Relaxed structures: AlAs0.875Sb0.125/In0.25Al0.5Ga0.25As0.9375Sb0.0625 on GaAs(001)

Each layer is strained to the substrate's lattice, and an alloy is one quasirandom cell.

Bulk In0.25Al0.5Ga0.25As0.9375Sb0.0625, strained in its (001) plane (8 Al, 15 As, 4 Ga, 4 In and 1 Sb atoms), relaxed in r2SCAN+rVV10:
32
Lattice="7.9917 0 0 0 7.9917 0 0 0 11.8681" pbc="T T T"
In 0.06 7.979 0.634
Al 3.926 7.973 0.63
Al 4.005 4.011 0.725
Al 7.974 4.015 0.712
As 2.003 4.085 2.109
As 5.978 3.994 2.199
As 2.106 7.896 2.198
Sb 5.895 0.017 2.293
In 2.054 2.017 3.68
Ga 2.049 5.969 3.673
Al 5.942 2.126 3.786
Ga 5.952 5.896 3.754
As 0.025 5.971 5.041
As 7.922 2.018 5.136
As 3.98 5.961 5.236
As 4.064 2.021 5.338
In 0.006 4.022 6.736
Al 3.996 4.013 6.725
Ga 4.007 7.965 6.711
In 7.978 7.964 6.699
As 2.109 3.99 8.23
As 5.885 4.007 8.244
As 2.085 7.988 8.244
As 5.903 7.983 8.264
Ga 2.048 5.963 9.645
Al 2.039 2.02 9.653
Al 5.945 2.013 9.663
Al 5.953 5.981 9.656
As 0.004 2.115 11.014
As 0.001 5.881 10.993
As 3.98 2.018 11.147
As 4.002 5.971 11.122

A superlattice of the two layers (36 Al, 43 As, 6 Ga, 6 In and 5 Sb atoms), relaxed in r2SCAN:
96
Lattice="7.9917 0 0 0 7.9917 0 0 0 35.2061" pbc="T T T"
Al 0.12 4.021 0.696
Al 3.884 4.02 0.716
Al 4.008 7.965 0.733
Al 7.988 7.97 0.743
As 1.998 4.007 2.236
Sb 6.001 4.03 2.201
As 2.007 7.981 2.165
As 5.993 7.964 2.187
Al 2.01 1.979 3.614
Al 2 6.015 3.644
Al 5.985 1.903 3.682
Al 5.997 6.096 3.75
As 0.018 1.98 5.043
As 3.981 1.981 5.09
As 0.028 6.015 5.113
As 3.972 6.014 5.118
Al 0.014 0.032 6.501
Al 3.982 0.008 6.54
Al 0.004 3.967 6.479
Al 3.994 3.991 6.516
As 1.977 0.029 7.926
As 6.014 0.026 7.924
As 1.98 3.972 7.932
As 6.014 3.972 7.928
Al 1.901 6.014 9.294
Al 6.094 5.999 9.309
Al 1.987 1.979 9.384
Al 6 1.993 9.399
As 0.01 1.973 10.825
As 3.979 1.95 10.809
As 0.013 6.025 10.83
Sb 3.987 6.026 10.827
Al 0.078 3.993 12.2
Al 0.003 0.012 12.316
Al 3.889 3.88 12.262
Al 3.988 0.1 12.416
As 1.973 3.973 13.733
As 1.966 0.024 13.81
As 6.017 0.038 13.804
Sb 5.99 3.969 13.756
Al 1.97 2.034 15.227
Al 1.996 5.96 15.174
Al 5.975 6.077 15.262
Al 6 1.926 15.351
As 0.008 5.888 16.602
As 3.945 2.006 16.704
As 0.027 2.098 16.701
As 3.964 5.981 16.65
Al 4.001 4.018 18.142
Al 3.894 7.965 18.065
Al 7.968 4.03 18.196
In 0.088 7.954 18.155
As 5.958 3.998 19.649
As 2.016 4.093 19.561
Sb 5.869 0.011 19.733
As 2.132 7.885 19.695
In 2.061 2.028 21.138
Al 5.933 2.122 21.23
Ga 5.94 5.897 21.208
Ga 2.059 5.953 21.151
As 0.018 5.967 22.495
As 7.917 2.018 22.58
As 3.985 5.955 22.709
As 4.068 2.021 22.797
In 0.006 4.016 24.192
Al 3.999 4.007 24.188
Ga 4.008 7.966 24.172
In 7.978 7.965 24.151
As 2.113 3.988 25.689
As 5.886 4.004 25.7
As 2.086 7.99 25.703
As 5.904 7.984 25.722
Al 2.049 2.02 27.115
Al 5.942 2.015 27.118
Ga 2.057 5.964 27.105
Al 5.95 5.977 27.107
As 7.99 5.877 28.43
As 0.004 2.121 28.454
As 3.989 2.021 28.618
As 4.013 5.968 28.593
In 0.038 7.98 29.924
Al 7.979 4.016 30.016
Al 3.946 7.974 29.968
Al 4.014 4.012 30.077
As 1.985 4.086 31.432
As 6.013 3.993 31.534
As 2.081 7.894 31.475
Sb 5.92 0.017 31.639
In 2.012 1.993 32.97
Ga 2.011 5.993 32.968
Al 5.999 2.134 33.13
Ga 5.998 5.888 33.098
As 0.051 5.995 34.462
As 3.958 5.975 34.472
As 4.05 2.013 34.577
As 7.955 2.001 34.565
